Relaxed structures: BN on WSe2

In the stack, the two sheets are strained by up to about 3% to share a cell.

The stack (B7N7Se8W4), relaxed in r2SCAN+rVV10:
26
Lattice="6.6133 0 0 -3.3067 5.7273 0 0 0 20.8386" pbc="T T F"
Se 0 1.909 7
Se 3.307 1.909 7.001
Se -1.653 4.773 7
Se 1.653 4.773 7.001
W 0 0 8.667
W 3.307 0 8.667
W -1.653 2.864 8.666
W 1.653 2.864 8.667
Se 0 1.91 10.334
Se 3.307 1.909 10.335
Se -1.653 4.772 10.334
Se 1.653 4.773 10.334
B 0.31 0.17 13.839
N 4.089 0.715 13.838
B 2.672 0.988 13.837
N -0.162 1.533 13.843
B 5.034 1.806 13.838
N 2.199 2.352 13.839
B 0.782 2.624 13.838
N 4.562 3.17 13.838
B 3.144 3.443 13.837
N 0.31 3.988 13.839
B -1.107 4.261 13.837
N 2.672 4.807 13.84
B 1.255 5.079 13.837
N -1.58 5.625 13.841
